Relaxed structures: MgS0.3125Te0.6875/Zn0.3125Mg0.6875Te on MgS0.3125Te0.6875(001)

Each layer is strained to the substrate's lattice, and an alloy is one quasirandom cell.

Bulk Zn0.3125Mg0.6875Te, strained in its (001) plane (11 Mg, 16 Te and 5 Zn atoms), relaxed in r2SCAN+rVV10:
32
Lattice="8.7681 0 0 0 8.7681 0 0 0 13.0314" pbc="T T T"
Zn 0.004 0.027 0.817
Zn 4.391 0.039 0.803
Zn -0.001 4.347 0.829
Mg 4.383 4.356 0.811
Te 2.202 0.007 2.298
Te 6.577 0.074 2.339
Te 6.645 4.305 2.417
Te 2.124 4.386 2.379
Mg 2.191 2.175 4.009
Zn 6.601 2.168 3.975
Mg 2.179 6.603 4.009
Mg 6.576 6.593 4.008
Te 4.474 2.193 5.576
Te 8.698 2.18 5.596
Te 0.002 6.582 5.695
Te 4.371 6.582 5.687
Mg 0.001 0.031 7.327
Mg 4.376 0.043 7.33
Mg 0.002 4.351 7.326
Mg 4.379 4.352 7.327
Te 6.581 0.003 8.984
Te 2.178 0.072 9.044
Te 6.577 4.393 8.996
Te 2.189 4.292 9.061
Mg 6.6 2.191 10.648
Zn 2.171 2.168 10.668
Mg 2.164 6.577 10.667
Mg 6.589 6.591 10.662
Te 4.32 2.126 12.213
Te 0.069 2.191 12.297
Te 4.388 6.651 12.312
Te 8.752 6.568 12.392

A superlattice of the two layers (39 Mg, 9 S, 39 Te and 9 Zn atoms), relaxed in r2SCAN:
96
Lattice="8.7681 0 0 0 8.7681 0 0 0 38.0373" pbc="T T T"
Mg 4.413 4.362 0.736
Mg 8.747 4.398 0.675
Mg 0.157 8.729 0.936
Mg 4.228 0.013 0.978
Te 2.166 4.4 2.353
Te 6.612 4.426 2.421
S 2.164 8.732 2.422
Te 6.606 8.725 2.494
Mg 2.015 2.032 3.814
Mg 2.184 6.711 3.948
Mg 6.775 2.224 4.065
Mg 6.593 6.54 4.215
S 4.307 6.557 5.342
S 0.095 2.2 5.384
Te 4.312 2.218 5.357
S 0.091 6.564 5.361
Mg 0.043 8.756 6.599
Mg 0.204 4.399 6.711
Mg 4.357 8.588 6.734
Mg 4.191 4.57 6.85
S 2.164 4.421 8.288
Te 6.611 4.413 8.279
Te 6.617 8.749 8.295
Te 2.16 8.749 8.363
Mg 2.2 2.404 9.779
Mg 2.171 6.381 9.821
Mg 6.572 2.19 9.981
Mg 6.577 6.588 10.016
Te 0.073 2.196 11.587
Te 4.314 2.19 11.604
Te 0.063 6.581 11.588
Te 4.307 6.595 11.614
Mg 0.001 4.406 13.254
Mg 4.37 4.389 13.291
Mg 0.223 8.748 13.31
Mg 4.155 0.012 13.388
Te 6.617 8.748 14.768
Te 6.593 4.447 14.947
S 2.141 8.742 14.89
Te 2.162 4.438 14.973
Mg 1.976 2.005 16.332
Mg 6.792 2.149 16.459
Mg 2.153 6.791 16.506
Mg 6.606 6.678 16.614
Te 4.354 2.088 17.767
S 4.369 6.715 17.782
S 0.032 2.145 17.874
S 0.011 6.639 17.863
Mg 4.367 4.584 19.049
Zn 0.005 4.4 19.059
Zn 8.758 8.767 19.109
Zn 4.401 8.642 19.193
Te 2.115 4.415 20.628
Te 2.169 8.722 20.631
Te 6.605 0.009 20.696
Te 6.643 4.347 20.66
Zn 6.594 2.186 22.246
Mg 2.188 2.186 22.264
Mg 6.619 6.549 22.377
Mg 2.141 6.568 22.358
Te 4.461 2.196 23.873
Te 8.702 2.189 23.894
Te 4.367 6.563 24.012
Te 0.01 6.561 24.097
Mg 4.369 0.039 25.658
Mg 0.001 0.054 25.682
Mg 0.006 4.312 25.707
Mg 4.372 4.335 25.676
Te 6.57 8.766 27.341
Te 2.182 0.073 27.412
Te 2.194 4.291 27.438
Te 6.566 4.377 27.369
Mg 6.587 2.174 29.037
Mg 6.59 6.585 29.048
Zn 2.169 2.169 29.066
Mg 2.172 6.577 29.062
Te 4.319 2.133 30.626
Te 0.055 2.194 30.702
Te 4.395 6.635 30.724
Te 8.751 6.554 30.797
Zn 0.005 0.023 32.261
Zn 4.382 0.038 32.25
Mg 4.406 4.348 32.295
Zn 8.758 4.342 32.312
Te 2.2 0.009 33.759
Te 6.573 0.074 33.795
Te 2.134 4.37 33.861
Te 6.647 4.283 33.954
Zn 6.6 2.11 35.525
Mg 2.189 2.16 35.513
Mg 2.207 6.602 35.479
Mg 6.568 6.624 35.496
Te 4.451 2.118 37.137
Te 0.016 6.65 37.144
Te 8.719 2.103 37.153
Te 4.374 6.639 37.203
